Relaxed structures: P63/mmc Sm(0001) on R-3m PtCoO2(0001)

4 cells of Sm(0001) on 7 of PtCoO2(0001), with [2-1-10] along [41-50]; the film is strained by +2.6% and +2.6% in the plane and −1.5% along its normal. The learned potential PET-MAD placed the film on the substrate, for up to three pairs of terminations. DFT then relaxed up to 6 Å on each side of the interface, with the rest of the substrate held and the rest of the film rigid, and the same atoms of each slab alone.

The interface (Co14O28Pt14Sm16), relaxed in r2SCAN+rVV10:
72
Lattice="-1.4077 7.3145 0 -5.6307 -4.8763 0 0 0 34.56" pbc="T T F"
O -5.628 -1.626 6.848
O -2.813 -1.626 6.848
O -4.221 0.813 6.848
O -1.405 0.813 6.848
O -5.628 3.251 6.848
O -2.813 3.251 6.848
O -1.405 5.689 6.848
Co -5.629 -3.252 7.718
Co -4.221 -0.813 7.718
Co -1.406 -0.813 7.718
Co -5.629 1.625 7.718
Co -2.814 1.625 7.718
Co -4.221 4.063 7.718
Co -1.406 4.063 7.718
O -4.221 -2.44 8.714
O -5.629 -0.002 8.714
O -2.814 -0.002 8.714
O -7.037 2.436 8.714
O -4.221 2.436 8.714
O -1.406 2.436 8.714
O -2.814 4.874 8.714
Pt -4.223 -2.439 10.685
Pt -5.631 -0.001 10.685
Pt -2.816 -0.001 10.685
Pt -4.223 2.437 10.685
Pt -1.408 2.437 10.685
Pt -2.816 4.875 10.685
Pt -1.408 7.313 10.685
O -4.212 -2.441 12.688
O -5.624 0.011 12.677
O -2.817 -0.001 12.696
O -0.004 0.012 12.687
O -4.233 2.43 12.688
O -1.404 2.426 12.677
O -2.831 4.878 12.678
Co -5.617 -1.627 13.639
Co -2.826 3.239 13.639
Co -1.415 5.703 13.638
Co -2.819 -1.627 13.677
Co -4.225 0.814 13.676
Co -1.407 0.812 13.675
Co -5.632 3.251 13.668
O -1.409 4.065 14.507
O -5.617 -3.232 14.622
O -4.23 -0.798 14.626
O -1.42 -0.824 14.626
O -5.656 1.629 14.622
O -2.801 1.622 14.625
O -4.215 4.041 14.623
Pt -1.409 4.056 16.593
Pt -5.333 -2.945 16.915
Pt -1.709 -1.129 16.926
Pt -4.346 -0.404 16.927
Pt -2.401 1.513 16.929
Pt -6.051 1.729 16.911
Pt -4.102 3.645 16.917
Sm -3.533 -2.05 18.996
Sm -0.697 0.405 18.989
Sm -4.239 1.627 18.991
Sm -1.424 4.063 19.105
Sm -4.956 -0.418 22.228
Sm -2.129 2.032 22.226
Sm -5.651 3.243 22.248
Sm -2.828 5.675 22.228
Sm -3.538 -2.037 25.075
Sm -0.723 0.401 25.075
Sm -4.242 1.62 25.075
Sm -1.427 4.058 25.075
Sm -5.654 -2.452 27.822
Sm -2.839 -0.014 27.822
Sm -6.358 1.206 27.822
Sm -3.543 3.644 27.822

The strained slab of P63/mmc Sm(0001) alone (Sm16), relaxed in r2SCAN+rVV10:
16
Lattice="-1.4077 7.3145 0 -5.6307 -4.8763 0 0 0 21.6" pbc="T T F"
Sm -3.578 -2.115 6.506
Sm -0.766 0.323 6.511
Sm -4.279 1.541 6.509
Sm -1.469 3.978 6.512
Sm -4.986 -0.494 9.28
Sm -2.172 1.945 9.284
Sm -5.69 3.164 9.279
Sm -2.877 5.602 9.281
Sm -3.568 -2.099 12.218
Sm -0.753 0.339 12.218
Sm -4.272 1.558 12.218
Sm -1.457 3.996 12.218
Sm -5.684 -2.514 14.965
Sm -2.869 -0.076 14.965
Sm -6.388 1.143 14.965
Sm -3.572 3.581 14.965
